Relaxed surfaces of Y7CaAg2GeSi6As3 (Cm)

Miller indices refer to the conventional cell with roughly a = 15.8 Å, b = 8.3 Å, c = 8.9 Å, beta = 130.4°. A slab's termination, or an adsorbate's site, needn't be the most stable one. Unless it was free, the lattice is the bulk crystal's, which may come from another functional.

A (42-1) slab (8 Ag, 12 As, 4 Ca, 4 Ge, 24 Si and 28 Y atoms), relaxed in r2SCAN with the first 40 atoms held:
80
Lattice="8.2451 0 0 -4.0901 19.2511 0 0 0 24.5939" pbc="T T F"
Ag 4.17 7.352 10.458
Ge 2.166 16.835 10.539
Si -2.047 16.871 10.484
Si 0.062 7.314 10.571
Y 2.107 4.95 10.848
Ca 6.22 4.963 10.829
Y 0.051 14.564 10.834
Y 4.197 14.595 10.808
Y 2.105 0.949 10.948
Y 6.215 0.96 10.937
As 0.065 2.928 10.893
As 4.138 2.932 10.887
Y 4.178 10.595 10.949
Si -2.005 12.582 10.888
As 2.119 12.586 10.923
Y 0.051 10.56 10.966
Si 2.071 8.316 11.247
Si 6.285 8.294 11.235
Si 4.213 17.892 11.199
Ag 0.018 17.845 11.328
Ge -1.961 9.426 13.347
Si 2.071 9.461 13.292
Ag -4.048 19.194 13.266
Si 0.09 19.155 13.379
Y 0.07 7.185 13.616
Y 4.169 7.155 13.642
Ca -1.997 16.805 13.637
Si 2.113 5.173 13.696
As 6.237 5.176 13.731
Y -2.003 12.801 13.745
As 0.093 14.769 13.7
As 4.166 14.774 13.695
Y 2.135 16.792 13.656
Y 0.051 3.185 13.756
Y 4.169 3.151 13.774
Y 2.133 12.79 13.756
Si 2.157 0.885 14.043
Si 0.086 10.482 14.007
Si 6.189 0.906 14.054
Ag 4.136 10.435 14.136
Si 6.161 5.04 7.646
Ge 2.157 4.97 7.658
Si 4.22 14.688 7.697
Ag 0.063 14.816 7.84
As 0.009 10.322 7.927
As 2.106 0.768 7.989
Si 6.217 0.766 8.04
Y 0.033 2.789 8.039
As 4.191 10.25 8.025
Ca 2.164 12.364 8.022
Y 4.182 2.816 8.057
Y -2.083 12.326 8.122
Y 6.253 8.339 8.31
Y 2.073 8.369 8.317
Si 2.254 15.749 8.314
Y 4.197 18.031 8.28
Y 0.088 18.079 8.274
Si 4.18 5.968 8.351
Si -2.099 15.745 8.396
Ag 0.01 5.955 8.528
Ag 0.086 11.822 16.069
Si 6.132 2.005 16.194
Si 4.19 11.845 16.195
Ge 2.2 1.973 16.279
Y -1.96 9.369 16.27
Y 4.215 18.938 16.328
Y 0.083 18.967 16.302
Ca 2.097 9.408 16.411
Y 2.175 5.415 16.467
Y 6.174 5.374 16.493
Y 4.214 14.964 16.534
Si 2.159 17.008 16.528
As 4.229 7.414 16.56
Y 0.074 14.983 16.557
As 0.013 7.326 16.658
As -1.976 17.012 16.699
Ag 0.006 3.056 16.763
Si 4.203 3.125 16.848
Si -2.041 12.781 16.836
Si 2.2 12.815 16.867

A (42-1) slab (8 Ag, 12 As, 4 Ca, 4 Ge, 24 Si and 28 Y atoms), relaxed in r2SCAN with the first 24 atoms held:
80
Lattice="8.2451 0 0 -4.0901 19.2511 0 0 0 26.6445" pbc="T T F"
Si 2.071 8.316 11.247
Si 6.285 8.294 11.235
Si 4.213 17.892 11.199
Ag 0.018 17.845 11.328
Ge -1.961 9.426 13.347
Si 2.071 9.461 13.292
Ag -4.048 19.194 13.266
Si 0.09 19.155 13.379
Y 0.07 7.185 13.616
Y 4.169 7.155 13.642
Ca -1.997 16.805 13.637
Si 2.113 5.173 13.696
As 6.237 5.176 13.731
Y -2.003 12.801 13.745
As 0.093 14.769 13.7
As 4.166 14.774 13.695
Y 2.135 16.792 13.656
Y 0.051 3.185 13.756
Y 4.169 3.151 13.774
Y 2.133 12.79 13.756
Si 2.157 0.885 14.043
Si 0.086 10.482 14.007
Si 6.189 0.906 14.054
Ag 4.136 10.435 14.136
Ge 2.154 5.003 7.646
Si 6.162 5.076 7.638
Ag 0.03 14.977 7.84
As 0.028 10.348 7.935
As 2.106 0.797 7.961
Si 6.205 0.796 8.039
Y 0.02 2.822 8.03
As 4.2 10.358 7.993
Y 4.179 2.858 8.06
Ca 2.097 12.398 8.077
Y -1.984 12.309 8.206
Si 4.178 6.017 8.322
Y 2.104 8.399 8.316
Y 6.235 8.372 8.31
Si -2.316 15.568 8.349
Si 2.347 15.723 8.257
Y 0.083 18.091 8.251
Y 4.185 18.064 8.28
Ag 0.01 5.997 8.497
Ag 4.166 7.347 10.448
Si -2.031 16.848 10.37
Si 0.063 7.345 10.539
Ge 2.146 16.79 10.458
Y 2.075 4.972 10.842
Ca 6.24 4.993 10.832
Y 0.054 14.566 10.841
Y 4.195 14.631 10.805
Y 2.1 0.947 10.891
Y 6.215 0.97 10.913
As 0.069 2.928 10.894
As 4.128 2.957 10.896
Si -2.012 12.568 10.929
As 2.133 12.596 10.92
Y 0.066 10.557 10.988
Y 4.168 10.592 10.965
Si 6.181 2.051 16.132
Ag 0.085 11.838 16.07
Ge 2.147 2.042 16.186
Si 4.191 11.898 16.171
Y -1.97 9.415 16.286
Y -4.018 18.995 16.328
Y 0.075 19.007 16.303
Ca 2.093 9.46 16.436
Y 2.314 5.39 16.507
Y 6.014 5.358 16.536
As 4.215 7.526 16.545
Y 0.076 15.008 16.549
Y 4.216 15.001 16.533
Si 2.17 17.054 16.526
As 0.012 7.357 16.63
As -1.975 17.046 16.7
Si -2.037 12.809 16.835
Si 4.205 2.987 16.9
Ag -0.006 3.251 16.873
Si 2.2 12.847 16.861
Si 0.048 5.468 18.166

A (20-3) slab (8 Ag, 12 As, 4 Ca, 4 Ge, 24 Si and 28 Y atoms), relaxed in r2SCAN with the first 40 atoms held:
80
Lattice="8.2681 0 0 -4.1341 19.224 0 0 0 24.5202" pbc="T T F"
Ag 4.134 4.519 10.46
Si 0 4.623 10.531
Si -2.041 14.284 10.454
Si 2.041 14.284 10.454
Y 2.076 6.937 10.782
Y 6.192 6.937 10.782
As 0 8.926 10.795
Si 4.134 8.929 10.833
Y 0 16.519 10.758
Y 4.134 16.543 10.764
As -2.093 18.518 10.832
As 2.093 18.518 10.832
Y 0 1.342 10.893
Ca 4.134 1.313 10.902
Y -2.078 10.91 10.884
Y 2.078 10.91 10.884
Ge 0 13.222 11.124
Si 2.003 3.616 11.216
Si 6.265 3.616 11.216
Ag 4.134 13.32 11.262
Si 2.041 2.467 13.258
Si 6.227 2.467 13.258
Ag 0 11.926 13.263
Si 4.134 12.031 13.335
Y 0 4.702 13.562
Y 4.134 4.726 13.568
As 2.093 6.701 13.636
As 6.175 6.701 13.636
Y -2.058 14.344 13.586
Y 2.058 14.344 13.586
Si 0 16.336 13.637
As 4.134 16.334 13.599
Ca 0 8.72 13.706
Y 4.134 8.749 13.697
Y -2.056 18.318 13.688
Y 2.056 18.318 13.688
Ge 0 1.405 13.928
Si -2.131 11.024 14.02
Si 2.131 11.024 14.02
Ag 4.134 1.503 14.066
Si 2.1 6.871 7.66
Si 6.168 6.871 7.66
Si 0 16.524 7.733
Ag 4.134 16.353 7.771
Si 0 1.476 7.914
As 4.134 1.586 7.872
As -2.026 11.067 7.939
As 2.026 11.067 7.939
Y 4.134 9.045 8.009
Y 0 9.067 7.964
Ca 4.134 13.054 8.087
Y -1.979 18.778 8.064
Y 1.979 18.778 8.064
Ge 4.134 5.809 8.201
Y 0 13.068 8.211
Y 2.042 3.494 8.253
Y 6.226 3.494 8.253
Si -1.944 15.415 8.34
Si 1.944 15.415 8.34
Ag 0 5.891 8.431
Ag 0 0.076 16.108
Si 2.157 9.886 16.137
Si 6.111 9.886 16.137
Si 4.134 0.159 16.153
Y 2.034 2.517 16.208
Y 6.234 2.517 16.208
Y 4.134 12.168 16.231
Y 0 12.193 16.269
Y 2.12 6.481 16.404
Y 6.148 6.481 16.404
As 4.134 4.459 16.502
As -2.029 14.111 16.531
As 2.029 14.111 16.531
Y 0 16.211 16.465
Si 0 4.54 16.567
Ca 4.134 16.174 16.608
Ag 0 8.888 16.692
Ge 4.134 8.769 16.834
Si -1.971 18.468 16.853
Si 1.971 18.468 16.853

A (31-1) slab (6 Ag, 9 As, 3 Ca, 3 Ge, 18 Si and 21 Y atoms), relaxed in r2SCAN with the first 22 atoms held:
60
Lattice="8.2451 0 0 0.0277 12.1698 0 0 0 28.2572" pbc="T T F"
Si 2.071 10.438 11.724
Y 2.107 7.071 12.113
Ca 6.22 7.079 12.092
As 0.065 5.113 12.623
As 4.138 5.116 12.617
Y 2.105 3.201 13.134
Y 6.215 3.209 13.12
Si 2.071 12.024 13.45
Ge 6.284 12.002 13.512
Si 0.058 1.012 13.91
Ag 4.108 0.997 14.047
Y 0.07 9.884 14.291
Y 4.169 9.86 14.323
Si 2.113 7.944 14.832
As 6.237 7.956 14.866
Y 0.051 6.024 15.35
Y 4.169 5.995 15.375
Ag 0.042 2.756 15.621
Si 4.18 2.745 15.74
Si 2.157 3.852 16.159
Si 6.189 3.876 16.166
Ca 2.093 0.517 16.533
Ca 2.062 1.156 7.787
Y 6.221 1.062 7.894
As 0.034 11.426 8.004
As 4.182 11.459 8.064
Ge 2.162 6.329 8.937
Si 6.153 6.391 8.941
Y 2.114 9.642 8.911
Y 6.225 9.623 8.918
Si 4.173 7.467 9.468
Ag 8.26 7.456 9.65
Y 0.02 4.346 9.894
Y 4.182 4.378 9.918
As 2.094 2.383 10.319
Si 6.215 2.351 10.298
Y 4.144 0.388 10.926
Y 0.035 0.356 10.954
Ag 4.166 9.266 11.235
Si 0.063 9.288 11.293
Si 6.284 10.418 11.726
Y 6.218 0.499 16.542
As 0.032 10.726 16.994
As 4.204 10.722 17.04
Y 2.106 8.804 17.596
Y 6.242 8.787 17.626
Si 6.19 5.433 17.934
Ge 2.16 5.457 17.971
Si 4.219 6.483 18.525
Y 0.067 3.294 18.631
Y 4.164 3.294 18.612
Ag 8.242 6.629 18.579
Si 6.247 1.455 19.258
As 2.118 1.514 19.448
Y 0.091 11.715 19.712
Y 4.173 11.641 19.754
Ag 4.2 8.472 20.026
Si 0.05 8.695 19.995
Si 2.058 9.714 20.432
Si 6.33 9.736 20.502

A (10-1) slab (6 Ag, 9 As, 3 Ca, 3 Ge, 18 Si and 21 Y atoms), relaxed in r2SCAN with the first 24 atoms held:
60
Lattice="8.2681 0 0 0 12.1449 0 0 0 28.3051" pbc="T T F"
Y 0 11.817 11.777
Ca 4.134 11.787 11.779
Ag 4.134 2.863 12.088
Si 0 2.949 12.182
Si 2.003 1.811 12.616
Si 6.265 1.811 12.616
Y 2.076 5.142 12.96
Y 6.192 5.142 12.96
As 0 7.075 13.432
Si 4.134 7.068 13.47
Y 2.078 8.984 13.977
Y 6.191 8.984 13.977
Si 2.041 0.221 14.337
Si 6.227 0.221 14.337
Ge 0 11.178 14.744
Ag 4.134 11.241 14.901
Y 0 2.325 15.149
Y 4.134 2.347 15.16
As 2.093 4.253 15.683
As 6.175 4.253 15.683
Ca 0 6.202 16.217
Y 4.134 6.232 16.215
Ag 0 9.423 16.527
Si 4.134 9.509 16.62
Ag 0 8.262 7.735
Si 4.134 8.674 7.75
Si 2.242 7.548 8.291
Si 6.026 7.548 8.291
Y 2.149 10.676 8.641
Y 6.119 10.676 8.641
Si 0 0.453 8.917
As 4.134 0.56 8.901
Y 2.048 2.316 9.673
Y 6.22 2.316 9.673
Si 2.09 5.739 9.745
Si 6.178 5.739 9.745
Ge 4.134 4.598 10.212
Ag 0 4.656 10.398
Y 0 7.903 10.72
Y 4.134 7.855 10.735
As 2.031 9.832 11.291
As 6.237 9.832 11.291
Si 2.14 8.337 17.073
Si 6.129 8.337 17.073
Y 2.062 11.651 17.382
Y 6.206 11.651 17.382
Si 0 1.546 18.001
As 4.134 1.503 17.961
Y 2.113 3.477 18.323
Y 6.155 3.477 18.323
Si 2.136 6.73 18.872
Si 6.133 6.73 18.872
Ge 4.134 5.496 19.303
Ag 0 5.58 19.26
Y 0 8.842 19.431
Y 4.134 8.836 19.417
As 2.046 10.671 20.304
As 6.222 10.671 20.304
Y 0 0.305 20.417
Ca 4.134 0.371 20.542
